Relaxed surfaces of Li3NiSb4O12 (P1)

Miller indices refer to the conventional cell with roughly a = 5.2 Å, b = 5.6 Å, c = 7.7 Å, alpha = 94.8°, beta = 90.0°, gamma = 90.1°. A slab's termination, or an adsorbate's site, needn't be the most stable one. Unless it was free, the lattice is the bulk crystal's, which may come from another functional.

A (11-1) slab (12 Li, 4 Ni, 48 O and 16 Sb atoms, net moment 0.3 μB), relaxed in RPBE with the first 40 atoms held:
80
Lattice="7.7361 0 0 3.6467 8.4199 0 0 0 27.3623" pbc="T T F"
O 7.808 1.449 10.722
Li 3.626 3.449 10.666
Li 7.52 3.48 10.662
O 10.275 7.313 10.677
O 9.29 4.454 10.856
O 3.963 0.095 11.191
Sb 1.936 0.838 11.2
Sb 5.882 0.844 11.152
O 6.348 5.389 11.335
O 5.352 2.764 11.494
Li 7.32 6.838 12.338
O 2.473 2.349 12.431
O 3.739 4.886 12.577
Ni 3.248 6.903 12.593
O 5.079 7.872 12.617
Sb 5.662 4.228 12.921
Sb 9.491 4.204 12.919
O 7.604 3.508 12.995
O 6.379 0.351 13.065
O 9.075 6.186 13.179
Li 3.409 1.92 14.184
Li 7.251 1.889 14.188
O 6.165 5.753 14.199
O 7.345 8.309 14.244
O 5.18 2.894 14.378
O 3.499 6.955 14.713
Sb 5.418 7.704 14.674
Sb 9.209 7.698 14.722
O 2.237 3.829 14.857
O 1.242 1.204 15.016
Li 3.21 5.278 15.86
O 6.099 0.789 15.952
O 7.364 3.326 16.098
Ni 6.874 5.343 16.114
O 8.705 6.312 16.139
Sb 5.381 2.644 16.441
Sb 1.552 2.668 16.443
O 3.493 1.948 16.517
O 5.915 7.21 16.586
O 4.965 4.626 16.701
O 4.047 3.215 7.13
Li 7.155 7.071 7.081
Li 3.825 5.26 7.166
O 8.399 1.563 7.274
O 3.359 0.561 7.403
O 5.528 6.185 7.489
Sb 5.966 2.403 7.628
Sb 2.353 2.332 7.745
O 10.39 6.772 7.763
Li 4.245 7.938 7.807
O 9.395 4.166 8.087
O 6.47 3.802 8.965
O 7.816 6.463 9.048
Ni 3.744 0.09 9.207
O 5.472 1.072 9.164
Sb 5.847 5.695 9.343
Sb 9.797 5.791 9.298
O 3.978 5.058 9.646
O 2.774 1.953 9.7
O 5.543 7.814 9.721
Li 3.195 0.182 17.649
Li 7.047 0.248 17.601
O 1.021 1.268 17.733
O 2.007 4.143 17.725
O 3.25 6.703 17.654
O 7.102 5.416 18.227
Sb 9.073 6.124 18.241
O 5.909 2.267 18.376
Sb 5.036 6.057 18.371
O 8.581 8.062 18.484
Li 7.004 3.777 19.379
O 5.708 7.69 19.383
O 4.534 4.703 19.638
Sb 1.283 1.134 19.702
O 3.166 1.845 19.693
Ni 2.614 3.847 19.727
Sb 5.289 1.045 19.917
O 7.278 0.352 20.049
O 9.504 5.582 20.018
O 8.594 2.954 20.253

A (11-1) slab with N added as an adsorbate (12 Li, 1 N, 4 Ni, 48 O and 16 Sb atoms, net moment 0.2 μB), relaxed in RPBE with the first 60 atoms held:
81
Lattice="7.7361 0 0 3.6467 8.4199 0 0 0 27.3623" pbc="T T F"
O 8.594 2.954 5.859
O 7.278 0.352 6.063
O 9.504 5.582 6.094
Sb 5.289 1.045 6.195
Sb 1.283 1.134 6.41
O 3.166 1.845 6.42
Ni 2.614 3.847 6.385
O 4.534 4.703 6.474
Li 7.004 3.777 6.733
O 5.708 7.69 6.73
O 8.581 8.062 7.629
O 5.909 2.267 7.736
Sb 5.036 6.057 7.741
O 7.102 5.416 7.886
Sb 9.073 6.124 7.871
O 1.021 1.268 8.38
O 2.007 4.143 8.388
Li 3.195 0.182 8.463
Li 7.047 0.248 8.511
O 3.25 6.703 8.459
O 4.965 4.626 9.412
O 5.915 7.21 9.526
O 3.493 1.948 9.595
Sb 5.381 2.644 9.671
Sb 1.552 2.668 9.669
O 7.364 3.326 10.014
Ni 6.874 5.343 9.998
O 8.705 6.312 9.974
O 6.099 0.789 10.16
Li 3.21 5.278 10.252
O 1.242 1.204 11.096
O 2.237 3.829 11.255
O 3.499 6.955 11.4
Sb 5.418 7.704 11.438
Sb 9.209 7.698 11.39
O 5.18 2.894 11.735
Li 3.409 1.92 11.929
Li 7.251 1.889 11.924
O 6.165 5.753 11.913
O 7.345 8.309 11.869
O 9.075 6.186 12.934
O 6.379 0.351 13.048
O 7.604 3.508 13.117
Sb 5.662 4.228 13.191
Sb 9.491 4.204 13.193
O 3.739 4.886 13.536
Ni 3.248 6.903 13.52
O 5.079 7.872 13.495
O 2.473 2.349 13.682
Li 7.32 6.838 13.774
O 5.352 2.764 14.618
O 6.348 5.389 14.777
O 3.963 0.095 14.921
Sb 1.936 0.838 14.912
Sb 5.882 0.844 14.96
O 9.29 4.454 15.256
O 7.808 1.449 15.391
Li 3.626 3.449 15.446
O 10.275 7.313 15.435
Li 7.52 3.48 15.451
O 2.761 1.934 16.462
O 3.988 5.052 16.487
O 5.401 7.785 16.47
Sb 5.786 5.816 16.625
Sb 9.756 5.782 16.784
Ni 3.769 0.107 16.99
O 5.565 1.084 17.008
O 7.761 6.487 17.104
O 6.459 3.93 17.391
Li 11.31 8.391 17.648
O 9.514 4.196 18.07
O 10.443 6.78 18.278
Sb 2.261 2.264 18.402
O 8.192 1.656 18.73
O 3.169 0.513 18.848
Sb 5.835 2.275 18.842
N 6.615 4.482 18.818
O 5.664 5.537 18.819
Li 3.575 5.076 18.923
O 3.94 3.127 19.133
Li 7.114 7.041 19.097

A (11-1) slab with N added as an adsorbate (12 Li, 1 N, 4 Ni, 48 O and 16 Sb atoms, net moment 0.7 μB), relaxed in RPBE with the first 60 atoms held:
81
Lattice="7.7361 0 0 3.6467 8.4199 0 0 0 27.3623" pbc="T T F"
Li 7.155 7.071 5.831
O 4.047 3.215 5.88
Li 3.825 5.26 5.916
O 8.399 1.563 6.024
O 3.359 0.561 6.153
O 5.528 6.185 6.239
Sb 5.966 2.403 6.378
Sb 2.353 2.332 6.495
O 10.39 6.772 6.513
Li 4.245 7.938 6.557
O 9.395 4.166 6.837
O 6.47 3.802 7.715
O 7.816 6.463 7.798
O 5.472 1.072 7.914
Ni 3.744 0.09 7.957
Sb 9.797 5.791 8.048
Sb 5.847 5.695 8.093
O 2.774 1.953 8.45
O 3.978 5.058 8.396
O 5.543 7.814 8.471
Li 3.626 3.449 9.416
Li 7.52 3.48 9.412
O 10.275 7.313 9.427
O 7.808 1.449 9.472
O 9.29 4.454 9.606
O 3.963 0.095 9.941
Sb 5.882 0.844 9.902
Sb 1.936 0.838 9.95
O 6.348 5.389 10.085
O 5.352 2.764 10.244
Li 7.32 6.838 11.088
O 2.473 2.349 11.181
O 3.739 4.886 11.327
Ni 3.248 6.903 11.343
O 5.079 7.872 11.367
O 7.604 3.508 11.745
Sb 5.662 4.228 11.671
Sb 9.491 4.204 11.669
O 6.379 0.351 11.815
O 9.075 6.186 11.929
Li 3.409 1.92 12.934
Li 7.251 1.889 12.938
O 6.165 5.753 12.949
O 7.345 8.309 12.994
O 5.18 2.894 13.128
Sb 5.418 7.704 13.424
O 3.499 6.955 13.463
Sb 9.209 7.698 13.472
O 2.237 3.829 13.607
O 1.242 1.204 13.766
Li 3.21 5.278 14.61
O 6.099 0.789 14.702
O 7.364 3.326 14.848
Ni 6.874 5.343 14.864
O 8.705 6.312 14.889
Sb 5.381 2.644 15.191
Sb 1.552 2.668 15.193
O 3.493 1.948 15.267
O 5.915 7.21 15.336
O 4.965 4.626 15.451
Li 7.064 0.143 16.277
O 3.308 6.661 16.286
Li 3.13 0.259 16.484
O 0.931 1.263 16.456
O 2.008 4.021 16.559
O 6.987 5.431 16.996
Sb 5.069 6.152 17.036
O 5.789 2.373 17.13
Sb 9.081 6.159 17.096
O 8.487 8.167 17.189
Li 6.782 3.785 18.127
O 5.644 7.735 18.127
Sb 1.062 1.119 18.444
Ni 3.126 3.73 18.444
O 7.144 0.016 18.521
O 2.901 1.82 18.528
O 4.56 4.928 18.461
Sb 5.38 1.032 18.634
O 7.858 2.596 19.216
N 2.519 4.087 20.08
O 9.896 5.129 20.457

A (11-1) slab with O added as an adsorbate (12 Li, 4 Ni, 49 O and 16 Sb atoms, net moment 1.3 μB), relaxed in RPBE with the first 60 atoms held:
81
Lattice="7.7361 0 0 3.6467 8.4199 0 0 0 27.3623" pbc="T T F"
Li 7.155 7.071 5.831
O 4.047 3.215 5.88
Li 3.825 5.26 5.916
O 8.399 1.563 6.024
O 3.359 0.561 6.153
O 5.528 6.185 6.239
Sb 5.966 2.403 6.378
Sb 2.353 2.332 6.495
O 10.39 6.772 6.513
Li 4.245 7.938 6.557
O 9.395 4.166 6.837
O 6.47 3.802 7.715
O 7.816 6.463 7.798
O 5.472 1.072 7.914
Ni 3.744 0.09 7.957
Sb 9.797 5.791 8.048
Sb 5.847 5.695 8.093
O 2.774 1.953 8.45
O 3.978 5.058 8.396
O 5.543 7.814 8.471
Li 3.626 3.449 9.416
Li 7.52 3.48 9.412
O 10.275 7.313 9.427
O 7.808 1.449 9.472
O 9.29 4.454 9.606
O 3.963 0.095 9.941
Sb 5.882 0.844 9.902
Sb 1.936 0.838 9.95
O 6.348 5.389 10.085
O 5.352 2.764 10.244
Li 7.32 6.838 11.088
O 2.473 2.349 11.181
O 3.739 4.886 11.327
Ni 3.248 6.903 11.343
O 5.079 7.872 11.367
O 7.604 3.508 11.745
Sb 5.662 4.228 11.671
Sb 9.491 4.204 11.669
O 6.379 0.351 11.815
O 9.075 6.186 11.929
Li 3.409 1.92 12.934
Li 7.251 1.889 12.938
O 6.165 5.753 12.949
O 7.345 8.309 12.994
O 5.18 2.894 13.128
Sb 5.418 7.704 13.424
O 3.499 6.955 13.463
Sb 9.209 7.698 13.472
O 2.237 3.829 13.607
O 1.242 1.204 13.766
Li 3.21 5.278 14.61
O 6.099 0.789 14.702
O 7.364 3.326 14.848
Ni 6.874 5.343 14.864
O 8.705 6.312 14.889
Sb 5.381 2.644 15.191
Sb 1.552 2.668 15.193
O 3.493 1.948 15.267
O 5.915 7.21 15.336
O 4.965 4.626 15.451
O 2.023 4.219 16.397
O 3.238 6.745 16.382
Li 3.054 0.253 16.474
Li 7.173 0.351 16.495
O 1.134 1.322 16.546
O 7.104 5.412 16.955
Sb 9.065 6.179 16.975
O 5.919 2.291 17.083
Sb 5.01 6.069 17.109
O 8.513 8.07 17.271
Li 7.13 3.716 17.968
O 5.682 7.656 18.064
O 3.219 2.022 18.326
O 4.44 4.688 18.341
Ni 2.617 3.862 18.38
O 7.252 0.477 18.616
Sb 1.378 1.12 18.717
Sb 5.291 1.09 18.672
O 9.569 5.546 18.719
O 8.709 3.075 18.87
O 1.869 0.686 20.543

A (11-1) slab with CO added as an adsorbate (1 C, 12 Li, 4 Ni, 49 O and 16 Sb atoms, net moment 1.4 μB), relaxed in RPBE with the first 60 atoms held:
82
Lattice="7.7361 0 0 3.6467 8.4199 0 0 0 27.3623" pbc="T T F"
Li 7.155 7.071 5.831
O 4.047 3.215 5.88
Li 3.825 5.26 5.916
O 8.399 1.563 6.024
O 3.359 0.561 6.153
O 5.528 6.185 6.239
Sb 5.966 2.403 6.378
Sb 2.353 2.332 6.495
O 10.39 6.772 6.513
Li 4.245 7.938 6.557
O 9.395 4.166 6.837
O 6.47 3.802 7.715
O 7.816 6.463 7.798
O 5.472 1.072 7.914
Ni 3.744 0.09 7.957
Sb 9.797 5.791 8.048
Sb 5.847 5.695 8.093
O 2.774 1.953 8.45
O 3.978 5.058 8.396
O 5.543 7.814 8.471
Li 3.626 3.449 9.416
Li 7.52 3.48 9.412
O 10.275 7.313 9.427
O 7.808 1.449 9.472
O 9.29 4.454 9.606
O 3.963 0.095 9.941
Sb 5.882 0.844 9.902
Sb 1.936 0.838 9.95
O 6.348 5.389 10.085
O 5.352 2.764 10.244
Li 7.32 6.838 11.088
O 2.473 2.349 11.181
O 3.739 4.886 11.327
Ni 3.248 6.903 11.343
O 5.079 7.872 11.367
O 7.604 3.508 11.745
Sb 5.662 4.228 11.671
Sb 9.491 4.204 11.669
O 6.379 0.351 11.815
O 9.075 6.186 11.929
Li 3.409 1.92 12.934
Li 7.251 1.889 12.938
O 6.165 5.753 12.949
O 7.345 8.309 12.994
O 5.18 2.894 13.128
Sb 5.418 7.704 13.424
O 3.499 6.955 13.463
Sb 9.209 7.698 13.472
O 2.237 3.829 13.607
O 1.242 1.204 13.766
Li 3.21 5.278 14.61
O 6.099 0.789 14.702
O 7.364 3.326 14.848
Ni 6.874 5.343 14.864
O 8.705 6.312 14.889
Sb 5.381 2.644 15.191
Sb 1.552 2.668 15.193
O 3.493 1.948 15.267
O 5.915 7.21 15.336
O 4.965 4.626 15.451
Li 3.264 0.117 16.344
Li 7.055 0.179 16.276
O 2.077 4.167 16.359
O 1.014 1.299 16.521
O 3.282 6.683 16.541
O 7.163 5.432 16.89
O 5.807 2.214 17.134
Sb 9.126 5.957 17.053
Sb 5.142 6.153 17.129
O 8.641 7.948 17.247
O 5.743 7.87 18.08
Li 6.653 3.951 18.205
Sb 1.149 1.192 18.52
O 4.998 4.933 18.53
Sb 5.32 0.929 18.651
O 8.195 3.022 18.82
O 7.21 0.286 18.946
O 9.251 5.552 18.945
Ni 2.053 3.78 19.403
O 2.683 1.963 19.463
C 3.347 4.44 20.441
O 4.006 4.824 21.299

A (11-1) slab with CO added as an adsorbate (1 C, 12 Li, 4 Ni, 49 O and 16 Sb atoms, net moment 0.6 μB), relaxed in RPBE with the first 60 atoms held:
82
Lattice="7.7361 0 0 3.6467 8.4199 0 0 0 27.3623" pbc="T T F"
Li 7.155 7.071 5.831
O 4.047 3.215 5.88
Li 3.825 5.26 5.916
O 8.399 1.563 6.024
O 3.359 0.561 6.153
O 5.528 6.185 6.239
Sb 5.966 2.403 6.378
Sb 2.353 2.332 6.495
O 10.39 6.772 6.513
Li 4.245 7.938 6.557
O 9.395 4.166 6.837
O 6.47 3.802 7.715
O 7.816 6.463 7.798
O 5.472 1.072 7.914
Ni 3.744 0.09 7.957
Sb 9.797 5.791 8.048
Sb 5.847 5.695 8.093
O 2.774 1.953 8.45
O 3.978 5.058 8.396
O 5.543 7.814 8.471
Li 3.626 3.449 9.416
Li 7.52 3.48 9.412
O 10.275 7.313 9.427
O 7.808 1.449 9.472
O 9.29 4.454 9.606
O 3.963 0.095 9.941
Sb 5.882 0.844 9.902
Sb 1.936 0.838 9.95
O 6.348 5.389 10.085
O 5.352 2.764 10.244
Li 7.32 6.838 11.088
O 2.473 2.349 11.181
O 3.739 4.886 11.327
Ni 3.248 6.903 11.343
O 5.079 7.872 11.367
O 7.604 3.508 11.745
Sb 5.662 4.228 11.671
Sb 9.491 4.204 11.669
O 6.379 0.351 11.815
O 9.075 6.186 11.929
Li 3.409 1.92 12.934
Li 7.251 1.889 12.938
O 6.165 5.753 12.949
O 7.345 8.309 12.994
O 5.18 2.894 13.128
Sb 5.418 7.704 13.424
O 3.499 6.955 13.463
Sb 9.209 7.698 13.472
O 2.237 3.829 13.607
O 1.242 1.204 13.766
Li 3.21 5.278 14.61
O 6.099 0.789 14.702
O 7.364 3.326 14.848
Ni 6.874 5.343 14.864
O 8.705 6.312 14.889
Sb 5.381 2.644 15.191
Sb 1.552 2.668 15.193
O 3.493 1.948 15.267
O 5.915 7.21 15.336
O 4.965 4.626 15.451
Li 3.213 0.219 16.382
Li 7.027 0.263 16.352
O 1.003 1.259 16.5
O 3.226 6.688 16.527
O 1.964 4.172 16.596
Sb 9.04 6.121 16.933
O 7.12 5.372 17.029
O 5.92 2.248 17.142
Sb 5.053 6.016 17.134
O 8.601 8.053 17.185
Li 7.127 3.633 18.042
O 5.7 7.615 18.179
O 3.231 1.704 18.284
O 4.533 4.657 18.419
Sb 1.329 1.079 18.453
Ni 2.79 3.742 18.593
Sb 5.268 1.007 18.676
O 7.304 0.423 18.887
O 8.774 2.94 19.026
O 9.198 6.098 19.036
C 9.947 5.194 19.627
O 2.537 5.117 20.786

A (11-1) slab with CO added as an adsorbate (1 C, 12 Li, 4 Ni, 49 O and 16 Sb atoms, net moment 1.5 μB), relaxed in RPBE with the first 60 atoms held:
82
Lattice="7.7361 0 0 3.6467 8.4199 0 0 0 27.3623" pbc="T T F"
Li 7.155 7.071 5.831
O 4.047 3.215 5.88
Li 3.825 5.26 5.916
O 8.399 1.563 6.024
O 3.359 0.561 6.153
O 5.528 6.185 6.239
Sb 5.966 2.403 6.378
Sb 2.353 2.332 6.495
O 10.39 6.772 6.513
Li 4.245 7.938 6.557
O 9.395 4.166 6.837
O 6.47 3.802 7.715
O 7.816 6.463 7.798
O 5.472 1.072 7.914
Ni 3.744 0.09 7.957
Sb 9.797 5.791 8.048
Sb 5.847 5.695 8.093
O 2.774 1.953 8.45
O 3.978 5.058 8.396
O 5.543 7.814 8.471
Li 3.626 3.449 9.416
Li 7.52 3.48 9.412
O 10.275 7.313 9.427
O 7.808 1.449 9.472
O 9.29 4.454 9.606
O 3.963 0.095 9.941
Sb 5.882 0.844 9.902
Sb 1.936 0.838 9.95
O 6.348 5.389 10.085
O 5.352 2.764 10.244
Li 7.32 6.838 11.088
O 2.473 2.349 11.181
O 3.739 4.886 11.327
Ni 3.248 6.903 11.343
O 5.079 7.872 11.367
O 7.604 3.508 11.745
Sb 5.662 4.228 11.671
Sb 9.491 4.204 11.669
O 6.379 0.351 11.815
O 9.075 6.186 11.929
Li 3.409 1.92 12.934
Li 7.251 1.889 12.938
O 6.165 5.753 12.949
O 7.345 8.309 12.994
O 5.18 2.894 13.128
Sb 5.418 7.704 13.424
O 3.499 6.955 13.463
Sb 9.209 7.698 13.472
O 2.237 3.829 13.607
O 1.242 1.204 13.766
Li 3.21 5.278 14.61
O 6.099 0.789 14.702
O 7.364 3.326 14.848
Ni 6.874 5.343 14.864
O 8.705 6.312 14.889
Sb 5.381 2.644 15.191
Sb 1.552 2.668 15.193
O 3.493 1.948 15.267
O 5.915 7.21 15.336
O 4.965 4.626 15.451
Li 7.088 0.223 16.283
Li 3.288 0.107 16.358
O 2.059 4.163 16.375
O 3.244 6.748 16.387
O 0.928 1.424 16.597
O 7.276 5.413 16.955
Sb 9.175 6.047 16.965
O 5.794 2.322 17.173
Sb 5.082 6.152 17.192
O 8.645 8.022 17.243
Li 7.155 3.646 17.702
O 5.835 7.946 18.105
Sb 1.244 1.192 18.571
Sb 5.367 0.959 18.673
O 9.639 5.64 18.836
O 7.26 0.266 18.862
O 8.187 2.954 19.138
Ni 2.053 3.86 19.144
O 2.86 2.186 19.154
O 9.177 7.507 22.007
C 10.042 6.718 22.109
O 3.171 5.934 22.226

A (11-1) slab with C added as an adsorbate (1 C, 12 Li, 4 Ni, 48 O and 16 Sb atoms, net moment 3.4 μB), relaxed in RPBE with the first 60 atoms held:
81
Lattice="7.7361 0 0 3.6467 8.4199 0 0 0 27.3623" pbc="T T F"
Li 7.155 7.071 5.831
O 4.047 3.215 5.88
Li 3.825 5.26 5.916
O 8.399 1.563 6.024
O 3.359 0.561 6.153
O 5.528 6.185 6.239
Sb 5.966 2.403 6.378
Sb 2.353 2.332 6.495
O 10.39 6.772 6.513
Li 4.245 7.938 6.557
O 9.395 4.166 6.837
O 6.47 3.802 7.715
O 7.816 6.463 7.798
O 5.472 1.072 7.914
Ni 3.744 0.09 7.957
Sb 9.797 5.791 8.048
Sb 5.847 5.695 8.093
O 2.774 1.953 8.45
O 3.978 5.058 8.396
O 5.543 7.814 8.471
Li 3.626 3.449 9.416
Li 7.52 3.48 9.412
O 10.275 7.313 9.427
O 7.808 1.449 9.472
O 9.29 4.454 9.606
O 3.963 0.095 9.941
Sb 5.882 0.844 9.902
Sb 1.936 0.838 9.95
O 6.348 5.389 10.085
O 5.352 2.764 10.244
Li 7.32 6.838 11.088
O 2.473 2.349 11.181
O 3.739 4.886 11.327
Ni 3.248 6.903 11.343
O 5.079 7.872 11.367
O 7.604 3.508 11.745
Sb 5.662 4.228 11.671
Sb 9.491 4.204 11.669
O 6.379 0.351 11.815
O 9.075 6.186 11.929
Li 3.409 1.92 12.934
Li 7.251 1.889 12.938
O 6.165 5.753 12.949
O 7.345 8.309 12.994
O 5.18 2.894 13.128
Sb 5.418 7.704 13.424
O 3.499 6.955 13.463
Sb 9.209 7.698 13.472
O 2.237 3.829 13.607
O 1.242 1.204 13.766
Li 3.21 5.278 14.61
O 6.099 0.789 14.702
O 7.364 3.326 14.848
Ni 6.874 5.343 14.864
O 8.705 6.312 14.889
Sb 5.381 2.644 15.191
Sb 1.552 2.668 15.193
O 3.493 1.948 15.267
O 5.915 7.21 15.336
O 4.965 4.626 15.451
Li 3.154 0.205 16.28
Li 7.178 0.547 16.432
O 2.118 4.349 16.479
O 1.203 1.42 16.781
Sb 8.771 6.07 16.919
O 5.953 1.996 17.024
O 7.176 4.984 17.168
O 10.549 7.251 17.328
O 7.783 7.581 17.579
Ni 2.874 4.001 18.37
O 3.482 2.038 18.47
Sb 5.989 6.146 18.507
O 4.788 4.292 18.707
C 10.454 7.029 18.653
Sb 1.59 1.404 18.837
Sb 5.427 2.417 18.881
O 9.781 5.862 18.88
O 8.942 3.243 19.284
O 10.859 7.767 19.538
Li 8.44 4.866 20.136
O 6.914 5.785 20.107

A (11-1) slab with C added as an adsorbate (1 C, 12 Li, 4 Ni, 48 O and 16 Sb atoms, net moment 1.5 μB), relaxed in RPBE with the first 60 atoms held:
81
Lattice="7.7361 0 0 3.6467 8.4199 0 0 0 27.3623" pbc="T T F"
Li 7.155 7.071 5.831
O 4.047 3.215 5.88
Li 3.825 5.26 5.916
O 8.399 1.563 6.024
O 3.359 0.561 6.153
O 5.528 6.185 6.239
Sb 5.966 2.403 6.378
Sb 2.353 2.332 6.495
O 10.39 6.772 6.513
Li 4.245 7.938 6.557
O 9.395 4.166 6.837
O 6.47 3.802 7.715
O 7.816 6.463 7.798
O 5.472 1.072 7.914
Ni 3.744 0.09 7.957
Sb 9.797 5.791 8.048
Sb 5.847 5.695 8.093
O 2.774 1.953 8.45
O 3.978 5.058 8.396
O 5.543 7.814 8.471
Li 3.626 3.449 9.416
Li 7.52 3.48 9.412
O 10.275 7.313 9.427
O 7.808 1.449 9.472
O 9.29 4.454 9.606
O 3.963 0.095 9.941
Sb 5.882 0.844 9.902
Sb 1.936 0.838 9.95
O 6.348 5.389 10.085
O 5.352 2.764 10.244
Li 7.32 6.838 11.088
O 2.473 2.349 11.181
O 3.739 4.886 11.327
Ni 3.248 6.903 11.343
O 5.079 7.872 11.367
O 7.604 3.508 11.745
Sb 5.662 4.228 11.671
Sb 9.491 4.204 11.669
O 6.379 0.351 11.815
O 9.075 6.186 11.929
Li 3.409 1.92 12.934
Li 7.251 1.889 12.938
O 6.165 5.753 12.949
O 7.345 8.309 12.994
O 5.18 2.894 13.128
Sb 5.418 7.704 13.424
O 3.499 6.955 13.463
Sb 9.209 7.698 13.472
O 2.237 3.829 13.607
O 1.242 1.204 13.766
Li 3.21 5.278 14.61
O 6.099 0.789 14.702
O 7.364 3.326 14.848
Ni 6.874 5.343 14.864
O 8.705 6.312 14.889
Sb 5.381 2.644 15.191
Sb 1.552 2.668 15.193
O 3.493 1.948 15.267
O 5.915 7.21 15.336
O 4.965 4.626 15.451
Li 7.43 0.204 15.965
O 2.071 4.177 16.368
O 3.312 6.809 16.417
Li 3.029 0.194 16.467
O 1.082 1.341 16.624
O 7.016 5.4 16.972
Sb 9.098 6.192 17.045
Sb 5.069 6.095 17.099
O 5.87 2.387 17.161
O 8.465 8.202 17.24
Li 7.149 3.737 17.882
O 5.649 7.655 18.119
Ni 2.647 4 18.276
O 4.315 4.863 18.412
Sb 5.105 1.179 18.584
O 3.233 1.881 18.615
Sb 1.271 1.241 18.712
O 8.747 3.263 18.821
O 10.627 6.819 21.413
C 3.439 5.839 21.762
O 3.98 4.863 22.126

A (01-1) slab (18 Li, 6 Ni, 72 O and 24 Sb atoms, net moment 1.9 μB), relaxed in r2SCAN with the first 44 atoms held:
120
Lattice="8.963 0 0 -0.0161 10.3352 0 0 0 28.1668" pbc="T T F"
Sb 2.975 5.157 11.769
Sb 2.967 10.325 11.769
Sb 7.469 2.607 11.853
Sb 7.461 7.775 11.853
O 6.032 1.62 12.834
O 2.823 1.687 12.838
O 0.063 1.881 12.837
O 1.595 4.148 12.791
O 7.298 4.343 12.793
O 4.542 4.436 12.798
O 6.024 6.788 12.834
O 2.815 6.855 12.838
O 0.055 7.049 12.837
O 1.587 9.315 12.791
O 7.29 9.511 12.793
O 4.534 9.604 12.798
Li 0.04 -0.001 13.448
Li 0.032 5.167 13.448
Ni 4.448 2.59 13.65
Ni 4.44 7.757 13.65
Sb 6.011 0.013 14.1
Sb 1.448 2.591 14.102
Sb 6.003 5.18 14.1
Sb 1.44 7.759 14.102
O 1.306 0.902 15.143
O 4.588 1.046 15.085
O 3.065 3.277 15.064
O 5.762 3.456 15.074
O 0.088 3.599 15.117
O 1.298 6.07 15.143
O 4.58 6.214 15.085
O 3.057 8.445 15.064
O 5.754 8.623 15.074
O 0.079 8.767 15.117
O 7.525 0.713 15.164
O 7.517 5.881 15.164
Li 2.978 0.013 15.694
Li 2.97 5.18 15.694
Li 7.466 2.596 15.781
Li 7.458 7.764 15.781
Sb 8.946 5.163 16.398
Sb 8.938 10.331 16.398
Sb 4.477 2.613 16.482
Sb 4.469 7.78 16.482
Sb 1.482 2.633 7.326
Sb 5.94 5.129 7.349
Sb 1.535 7.819 7.378
Li 5.966 10.318 8.164
O 0.091 1.658 8.311
O 5.809 1.843 8.306
O 2.985 1.908 8.298
O 1.348 4.329 8.318
O 7.545 4.432 8.312
O 0.066 6.801 8.307
O 5.848 6.806 8.34
O 4.493 9.236 8.282
O 7.667 9.565 8.318
O 4.536 4.258 8.365
O 2.968 6.94 8.355
O 1.456 9.478 8.395
Li 3.145 0.028 8.83
Li 2.99 5.159 8.971
Ni 7.421 2.569 9.098
Ni 7.445 7.8 9.089
Sb 4.467 2.566 9.478
Sb 0.031 5.192 9.511
Sb 4.414 7.799 9.482
Sb 0.012 10.328 9.496
O 4.183 0.927 10.516
O 7.651 1.117 10.511
O 8.773 3.506 10.546
O 3.11 3.595 10.546
O 6.082 8.315 10.506
O 1.482 0.684 10.631
O 6.067 3.294 10.564
O 1.521 5.868 10.598
O 4.265 6.094 10.573
O 7.608 6.174 10.554
O 8.765 8.606 10.57
O 3.082 8.7 10.647
Li 5.944 5.2 11.028
Li 1.507 2.574 11.107
Li 1.49 7.769 11.169
O 7.537 4.145 17.291
O 1.558 4.387 17.331
O 4.315 4.389 17.281
O 6.049 7.051 17.34
O 7.54 9.279 17.272
O 4.238 9.506 17.284
O 3.045 1.635 17.38
O 8.814 1.721 17.372
O 6.017 1.969 17.41
O 3.061 6.763 17.362
O 1.513 9.515 17.36
O 8.864 6.86 17.486
Li 6.045 5.182 17.821
Ni 1.383 7.756 18.473
Ni 1.434 2.579 18.562
Sb 2.984 5.157 18.622
Sb 7.436 2.539 18.711
Sb 7.348 7.881 18.701
Sb 2.992 10.315 18.651
O 1.499 0.95 19.426
O 8.941 3.403 19.536
O 1.645 6.204 19.509
O 2.656 8.587 19.476
O 2.841 3.516 19.558
O 7.315 6.013 19.55
O 8.921 8.466 19.599
O 5.986 3.564 19.704
O 4.473 5.925 19.695
O 7.379 1.016 19.79
Li 0.092 5.241 19.777
O 5.987 8.476 19.843
O 4.262 0.644 19.861
Li 8.927 0.01 20.024
Li 4.334 2.457 19.981
Li 4.274 7.824 20.014
Li 5.909 10.302 19.961
Sb 5.986 5.23 20.736
